Relaxed point defects in Si2CN4 (Aea2)

Each is one defect in a periodic cell, named by the atoms that it adds and removes. Nearby atoms may have rearranged, and its site needn't be the most stable one. Unless it was free, the lattice is the bulk crystal's, which may come from another functional.

One Si vacancy (C12N48Si23), relaxed in r2SCAN:
83
Lattice="10.9378 0 0 5.4689 -6.9626 7.2748 -10.9378 0 -14.5497" pbc="T T T"
C -5.429 -0.009 -14.321
N -2.578 -1.179 -11.888
N -7.867 -1.138 -11.822
Si -0.422 -2.763 -9.757
Si 2.247 -4.161 -9.692
Si -3.107 -4.129 -9.685
Si -5.955 -2.909 -9.571
N -0.032 -1.146 -9.547
N -5.503 -1.292 -9.395
C -5.383 -0.096 -9.436
N 0.728 -3.773 -8.963
N -1.946 -3.069 -9.014
N 3.468 -3.25 -8.892
N -4.575 -3.761 -8.76
N -4.61 -4.005 -7.408
Si -2.128 -2.729 -7.366
N 2.374 -1.169 -7.405
Si 0.559 -4.147 -7.289
Si 3.208 -2.68 -7.258
N 0.191 -5.779 -7.047
N -2.582 -1.172 -6.966
N -3.488 -3.754 -6.758
N -0.712 -3.217 -6.55
N 2.039 -3.754 -6.51
N 4.649 -2.543 -6.473
Si -3.423 -4.164 -4.958
N -3.101 -5.814 -4.858
Si -0.576 -2.886 -4.865
Si 2.198 -4.124 -4.846
Si 4.826 -2.616 -4.845
C -2.751 -6.962 -4.722
C 2.748 -6.945 -4.63
N 2.606 -5.753 -4.588
N -0.24 -1.246 -4.588
C 0.016 -0.07 -4.604
N 6.065 -3.7 -4.184
N -2.13 -3.27 -4.189
N 0.644 -3.846 -4.108
N 3.35 -3.126 -4.053
N 5.213 -1.096 -4.116
Si 5.932 -4.075 -2.494
Si 8.684 -2.87 -2.497
Si 0.52 -4.221 -2.434
Si 3.211 -2.788 -2.391
C 5.5 -6.908 -2.299
N 5.563 -5.711 -2.268
N 8.417 -1.221 -2.265
C 8.224 -0.034 -2.273
N 0.22 -5.862 -2.159
N 2.79 -1.172 -2.049
N 2.009 -3.787 -1.654
N 7.442 -3.758 -1.706
N -0.753 -3.292 -1.715
N 4.735 -3.154 -1.657
C 7.959 -6.947 0.03
Si 7.635 -4.15 -0.029
Si 2.21 -4.115 0.02
Si 10.361 -2.917 -0.049
Si 4.941 -2.815 0.019
N 10.757 -1.224 0.096
C 0.179 -0.109 0.109
N 8.066 -5.755 0.22
C 2.739 -6.936 0.269
N 2.6 -5.748 0.293
N 5.362 -1.202 0.288
N 0.684 -3.777 0.745
N 8.861 -3.18 0.734
N 6.142 -3.809 0.777
N 3.432 -3.158 0.793
Si 11.497 -4.128 2.427
Si 8.737 -2.803 2.416
Si 6.032 -4.204 2.457
Si 3.332 -2.807 2.486
N 5.743 -5.856 2.709
N 11.172 -5.749 2.683
C 10.92 -6.907 2.891
N 10.272 -3.152 3.136
N 7.54 -3.788 3.209
N 13.001 -3.729 3.192
N 4.82 -3.28 3.276
N 13.505 -5.81 5.038
C 8.247 -6.937 5.158
N 8.246 -5.728 5.151
